Relaxed structures: R-3 ZnGeO3(0001) on Fm-3m SnTe(111)

3 cells of ZnGeO3(0001) on 4 of SnTe(111), with [01-10] along [10-1]; the film is strained by +4.2% and +4.2% in the plane and −2.8% along its normal. The learned potential PET-MAD placed the film on the substrate, for up to three pairs of terminations. DFT then relaxed up to 6 Å on each side of the interface, with the rest of the substrate held and the rest of the film rigid, and the same atoms of each slab alone.

The interface (24 Ge, 72 O, 28 Sn, 28 Te and 24 Zn atoms), relaxed in r2SCAN+rVV10:
176
Lattice="-8.9622 0 0 4.4811 -7.7615 0 0 0 56" pbc="T T F"
Sn -0.058 -5.209 6.643
Sn -2.298 -1.329 6.643
Te 2.212 -6.482 8.114
Te -0.029 -2.602 8.114
Te -2.199 -6.432 8.174
Te -4.44 -2.551 8.174
Sn -2.295 -3.905 9.862
Sn -4.535 -0.024 9.862
Sn 2.21 -3.907 10.169
Sn -0.03 -0.026 10.169
Te -4.503 -5.185 11.832
Te -6.744 -1.305 11.832
Te 0.037 -5.148 11.899
Te -2.204 -1.267 11.899
Sn -2.24 -6.468 13.705
Sn 2.24 -6.468 13.705
Sn -4.481 -2.587 13.705
Sn 0 -2.587 13.705
Te -2.24 -3.881 15.534
Te 2.241 -3.881 15.534
Te -4.481 0 15.534
Te 0 0 15.534
Sn -4.481 -5.174 17.364
Sn 0 -5.174 17.364
Sn -6.722 -1.294 17.364
Sn -2.24 -1.294 17.364
Te -2.24 -6.468 19.193
Te 2.24 -6.468 19.193
Te -4.481 -2.587 19.193
Te 0 -2.587 19.193
Sn -2.24 -3.881 21.023
Sn 2.241 -3.881 21.023
Sn -4.481 0 21.023
Sn 0 0 21.023
Te -4.481 -5.174 22.852
Te 0 -5.174 22.852
Te -6.722 -1.294 22.852
Te -2.24 -1.294 22.852
Sn -2.24 -6.468 24.681
Sn 2.24 -6.468 24.681
Sn -4.481 -2.587 24.681
Sn 0 -2.587 24.681
Te -6.713 -3.881 26.419
Te -2.27 -3.873 26.451
Te -0.001 -7.705 26.554
Te -0.015 -0.041 26.557
Sn -4.46 -5.144 28.136
Sn 0.036 -5.255 28.334
Sn -6.745 -1.264 28.277
Sn -2.034 -1.191 28.613
Te -2.288 -6.512 29.962
Te 2.246 -6.404 30.096
Te -4.538 -2.81 30.474
Te 0.12 -2.019 30.56
Sn -4.476 -0.028 31.346
Sn -1.871 -3.885 31.733
Zn -4.851 -3.531 33.141
Zn -0.225 -0.987 33.079
Zn -0.26 -6.18 33.566
O -4.771 -6.883 33.742
O 2.565 -4.548 33.737
O -0.332 -4.254 33.744
O -1.902 -1.999 33.747
O -1.932 -7.131 33.798
O 1.426 -7.111 33.775
O -3.132 -4.475 33.764
O -7.564 -1.905 33.804
O -4.778 -1.665 33.806
Ge -3.294 -6.18 34.672
Ge 1.252 -3.563 34.666
Ge -3.245 -0.997 34.705
Ge 2.739 -6.171 34.801
Ge -1.774 -3.557 34.941
Ge -6.26 -0.987 34.876
O -4.706 -5.485 35.792
O -1.953 -5.246 35.799
O 1.336 -5.178 35.762
O -0.211 -2.917 35.812
O -6.434 -2.68 35.84
O -3.122 -2.567 35.847
O -4.701 -0.287 35.817
O -1.944 -0.1 35.826
O -3.122 -7.731 35.858
Zn -0.264 -6.159 36.547
Zn -4.763 -3.586 36.49
Zn -0.261 -0.987 36.471
Zn -3.245 -6.173 37.559
Zn 1.246 -3.562 37.552
Zn -3.238 -0.986 37.571
O 4.104 -7.179 38.227
O -1.549 -7.052 38.229
O 1.169 -6.842 38.233
O -0.378 -4.592 38.227
O -6.03 -4.465 38.229
O -3.311 -4.255 38.233
O -4.859 -2.005 38.227
O -1.549 -1.877 38.229
O -7.793 -1.667 38.233
Ge 2.735 -6.16 39.105
Ge -1.747 -3.572 39.105
Ge -6.228 -0.985 39.105
Ge -0.251 -6.162 39.416
Ge -4.732 -3.574 39.416
Ge -0.251 -0.987 39.416
O 2.856 -7.734 40.289
O 1.313 -5.487 40.292
O -4.931 -5.266 40.293
O -1.625 -5.147 40.289
O -3.168 -2.9 40.292
O -0.45 -2.679 40.293
O -6.107 -2.559 40.289
O -7.649 -0.312 40.292
O -4.931 -0.092 40.293
Zn -3.24 -6.164 40.981
Zn 1.241 -3.576 40.981
Zn -3.24 -0.989 40.981
Zn 2.734 -6.162 42.008
Zn -1.748 -3.575 42.008
Zn -6.229 -0.988 42.008
O 1.116 -7.179 42.695
O -4.537 -7.052 42.698
O -1.818 -6.842 42.702
O -3.365 -4.592 42.695
O -0.056 -4.465 42.698
O -6.299 -4.255 42.702
O 1.116 -2.005 42.695
O -4.537 -1.877 42.698
O -1.818 -1.667 42.702
Ge -0.253 -6.16 43.574
Ge -4.734 -3.572 43.574
Ge -0.253 -0.985 43.574
Ge -3.238 -6.162 43.885
Ge 1.243 -3.574 43.885
Ge -3.238 -0.987 43.885
O -0.132 -7.734 44.757
O -1.674 -5.487 44.76
O 1.044 -5.266 44.762
O -4.613 -5.147 44.757
O -6.155 -2.9 44.76
O -3.437 -2.679 44.762
O -0.132 -2.559 44.757
O -1.674 -0.312 44.76
O -7.918 -0.092 44.762
Zn 2.734 -6.161 45.458
Zn -1.748 -3.574 45.458
Zn -6.229 -0.987 45.458
Zn -0.251 -6.163 46.447
Zn -4.733 -3.576 46.447
Zn -0.252 -0.989 46.447
O -1.864 -7.157 47.189
O 1.416 -7.061 47.19
O -4.785 -6.858 47.19
O 2.617 -4.57 47.189
O -3.065 -4.474 47.19
O -0.304 -4.27 47.19
O -1.864 -1.983 47.189
O -7.546 -1.887 47.19
O -4.785 -1.683 47.19
Ge -3.238 -6.164 48.162
Ge 1.243 -3.577 48.162
Ge -3.238 -0.99 48.162
Ge 2.737 -6.163 48.324
Ge -1.744 -3.576 48.324
Ge -6.225 -0.989 48.324
O -4.708 -5.484 49.235
O -1.914 -5.231 49.236
O 1.39 -5.188 49.237
O -0.227 -2.896 49.235
O -6.395 -2.643 49.236
O -3.091 -2.6 49.237
O -4.708 -0.309 49.235
O -1.914 -0.056 49.236
O -7.572 -0.013 49.237
Zn -0.25 -6.161 49.427
Zn -4.73 -3.574 49.427
Zn -0.249 -0.987 49.427

The strained slab of R-3 ZnGeO3(0001) alone (24 Ge, 72 O and 24 Zn atoms), relaxed in r2SCAN+rVV10:
120
Lattice="-8.9622 0 0 4.4811 -7.7615 0 0 0 30.24" pbc="T T F"
Zn -0.295 -6.141 7.211
Zn -4.776 -3.554 7.211
Zn -0.295 -0.968 7.211
O -1.934 -7.114 7.384
O 1.369 -7.074 7.383
O -4.8 -6.823 7.385
O -3.113 -4.487 7.383
O 2.546 -4.527 7.384
O -0.318 -4.234 7.385
O -7.594 -1.901 7.383
O -1.936 -1.94 7.383
O -4.799 -1.647 7.383
Ge -3.282 -6.141 8.293
Ge 1.198 -3.554 8.294
Ge -3.282 -0.966 8.294
Ge 2.693 -6.14 8.452
Ge -1.789 -3.553 8.451
Ge -6.27 -0.966 8.451
O -3.159 -7.734 9.428
O -4.722 -5.449 9.427
O -1.965 -5.238 9.429
O 1.323 -5.147 9.429
O -0.242 -2.862 9.427
O -6.445 -2.651 9.428
O -3.158 -2.56 9.43
O -4.723 -0.276 9.428
O -1.964 -0.064 9.429
Zn -0.295 -6.14 10.166
Zn -4.775 -3.553 10.167
Zn -0.294 -0.966 10.166
Zn -3.277 -6.139 11.165
Zn 1.204 -3.552 11.165
Zn -3.277 -0.965 11.165
O 4.067 -7.157 11.851
O -1.586 -7.029 11.854
O 1.133 -6.82 11.858
O -0.414 -4.57 11.851
O -6.067 -4.442 11.854
O -3.348 -4.232 11.858
O -4.895 -1.983 11.851
O -1.586 -1.855 11.854
O -7.829 -1.645 11.858
Ge 2.698 -6.137 12.73
Ge -1.783 -3.55 12.73
Ge -6.264 -0.963 12.73
Ge -0.287 -6.139 13.041
Ge -4.768 -3.552 13.041
Ge -0.287 -0.965 13.041
O 2.819 -7.712 13.913
O 1.277 -5.465 13.917
O -4.967 -5.244 13.918
O -1.662 -5.124 13.913
O -3.204 -2.877 13.917
O -0.486 -2.657 13.918
O -6.143 -2.537 13.913
O -7.686 -0.29 13.917
O -4.967 -0.07 13.918
Zn -3.276 -6.141 14.606
Zn 1.205 -3.554 14.606
Zn -3.276 -0.967 14.606
Zn 2.697 -6.14 15.632
Zn -1.784 -3.553 15.632
Zn -6.265 -0.965 15.632
O 1.08 -7.157 16.32
O -4.573 -7.029 16.322
O -1.854 -6.82 16.327
O -3.401 -4.57 16.32
O -0.092 -4.442 16.322
O -6.335 -4.232 16.327
O 1.08 -1.983 16.32
O -4.573 -1.855 16.322
O -1.854 -1.645 16.327
Ge -0.289 -6.137 17.199
Ge -4.77 -3.55 17.199
Ge -0.289 -0.963 17.199
Ge -3.274 -6.139 17.51
Ge 1.207 -3.552 17.51
Ge -3.274 -0.965 17.51
O -0.168 -7.712 18.382
O -1.711 -5.465 18.385
O 1.007 -5.244 18.387
O -4.649 -5.124 18.382
O -6.192 -2.877 18.385
O -3.474 -2.657 18.387
O -0.168 -2.537 18.382
O -1.711 -0.29 18.385
O -7.955 -0.07 18.387
Zn 2.697 -6.139 19.083
Zn -1.784 -3.552 19.083
Zn -6.265 -0.964 19.083
Zn -0.288 -6.141 20.072
Zn -4.769 -3.554 20.072
Zn -0.288 -0.966 20.072
O -1.901 -7.135 20.814
O 1.38 -7.039 20.815
O -4.822 -6.835 20.815
O -3.102 -4.452 20.815
O 2.58 -4.548 20.814
O -0.341 -4.248 20.815
O -1.901 -1.961 20.814
O -7.583 -1.865 20.815
O -4.822 -1.661 20.815
Ge -3.274 -6.142 21.787
Ge 1.207 -3.554 21.787
Ge -3.274 -0.967 21.787
Ge 2.701 -6.141 21.949
Ge -1.78 -3.554 21.949
Ge -6.261 -0.967 21.949
O -3.127 -7.753 22.862
O -4.745 -5.461 22.86
O -1.951 -5.208 22.861
O 1.354 -5.165 22.862
O -0.264 -2.874 22.86
O -6.432 -2.621 22.861
O -3.127 -2.578 22.862
O -4.745 -0.287 22.86
O -1.951 -0.034 22.861
Zn -0.286 -6.139 23.052
Zn -4.767 -3.552 23.052
Zn -0.286 -0.965 23.052
